Relaxed crystal structures

V5O12 (P21/c), relaxed in r2SCAN+U:
{"group": "P2_1/c", "cell": {"a": 8.919, "b": 8.957, "c": 15.287, "beta": 124.99}, "sites": [["V", "4e", 0.0394, 0.1192, 0.1414], ["V", "4e", 0.1311, 0.5316, 0.8751], ["V", "4e", 0.242, 0.6226, 0.1395], ["V", "4e", 0.3861, 0.5238, 0.6297], ["V", "4e", 0.4764, 0.2485, 0.9978], ["O", "4e", 0.0321, 0.2, 0.6677], ["O", "4e", 0.0696, 0.4932, 0.7459], ["O", "4e", 0.0613, 0.5949, 0.1441], ["O", "4e", 0.1953, 0.5713, 0.022], ["O", "4e", 0.1511, 0.5737, 0.4713], ["O", "4e", 0.2283, 0.0919, 0.1349], ["O", "4e", 0.3015, 0.1299, 0.4397], ["O", "4e", 0.302, 0.6935, 0.6648], ["O", "4e", 0.3253, 0.666, 0.9104], ["O", "4e", 0.4273, 0.5071, 0.2415], ["O", "4e", 0.4346, 0.11, 0.0642], ["O", "4e", 0.4947, 0.1713, 0.9033]]}

VO2 (Pmma), relaxed in r2SCAN+U:
{"group": "Pmma", "cell": {"a": 6.251, "b": 2.984, "c": 6.343}, "sites": [["V", "2e", 0.25, 0, 0.2241], ["V", "2f", 0.25, 0.5, 0.7272], ["O", "2e", 0.25, 0, 0.542], ["O", "2e", 0.25, 0, 0.9459], ["O", "4j", 0.0479, 0.5, 0.2467]]}

VO2 (I41/amd), relaxed in r2SCAN+U:
{"group": "I4_1/amd", "origin": 2, "cell": {"a": 3.817, "c": 9.014}, "sites": [["V", "4a", 0, 0.75, 0.125], ["O", "8e", 0, 0.25, 0.082]]}

V5O6 (R-3), relaxed in r2SCAN+U:
{"group": "R-3", "cell": {"a": 5.086, "c": 15.124}, "sites": [["V", "6c", 0, 0, 0.155], ["V", "6c", 0, 0, 0.3299], ["V", "3b", 0, 0, 0.5], ["O", "18f", 0.3545, 0.0047, 0.0864]]}

V3O4 (P-1), relaxed in r2SCAN+U:
{"group": "P-1", "cell": {"a": 2.94, "b": 5.115, "c": 5.62, "alpha": 64.16, "beta": 75.6, "gamma": 89.81}, "sites": [["V", "1a", 0, 0, 0], ["V", "2i", 0.264, 0.2827, 0.4502], ["O", "2i", 0.1332, 0.4401, 0.7369], ["O", "2i", 0.369, 0.0084, 0.2779]]}

V8O9 (R-3c), relaxed in r2SCAN+U:
{"group": "R-3c", "cell": {"a": 5.109, "c": 46.105}, "sites": [["V", "12c", 0, 0, 0.0518], ["V", "12c", 0, 0, 0.1108], ["V", "12c", 0, 0, 0.1667], ["V", "12c", 0, 0, 0.2228], ["O", "36f", 0.3502, -0.0048, 0.0291], ["O", "18e", 0.3435, 0, 0.25]]}

VO2 (Pnma), no spin, relaxed in r2SCAN+U:
{"group": "Pbnm", "cell": {"a": 4.796, "b": 9.249, "c": 2.816}, "sites": [["V", "4c", 0.1036, 0.1363, 0.25], ["O", "4c", 0.1156, 0.7658, 0.25], ["O", "4c", 0.7845, 0.9808, 0.25]]}

V2O3 (P-1), relaxed in r2SCAN+U:
{"group": "P-1", "cell": {"a": 2.959, "b": 5.776, "c": 6.534, "alpha": 105.51, "beta": 91.7, "gamma": 103.98}, "sites": [["V", "2i", 0.1266, 0.28, 0.3242], ["V", "2i", 0.3516, 0.6992, 0.1725], ["O", "2i", 0.1562, 0.3152, 0.0345], ["O", "2i", 0.2211, 0.4163, 0.641], ["O", "2i", 0.4701, 0.951, 0.7099]]}

V7O9 (R3c), relaxed in r2SCAN+U:
{"group": "R3c", "cell": {"a": 5.065, "c": 44.374}, "sites": [["V", "6a", 0, 0, 0], ["V", "6a", 0, 0, 0.058], ["V", "6a", 0, 0, 0.1165], ["V", "6a", 0, 0, 0.1752], ["V", "6a", 0, 0, 0.2773], ["V", "6a", 0, 0, 0.3361], ["V", "6a", 0, 0, 0.3993], ["O", "18b", 0.004, 0.3177, 0.0872], ["O", "18b", 0.0171, 0.3362, 0.3105], ["O", "18b", 0.0249, 0.3389, 0.5311]]}

VO2 (C2/m), relaxed in r2SCAN+U:
{"group": "C2/m", "cell": {"a": 12.033, "b": 3.653, "c": 6.478, "beta": 106.49}, "sites": [["V", "4i", 0.3078, 0, 0.7329], ["V", "4i", 0.3985, 0, 0.315], ["O", "4i", 0.3666, 0, -0.0068], ["O", "4i", 0.2305, 0, 0.3415], ["O", "4i", 0.4393, 0, 0.6273], ["O", "4i", 0.1379, 0, 0.7111]]}
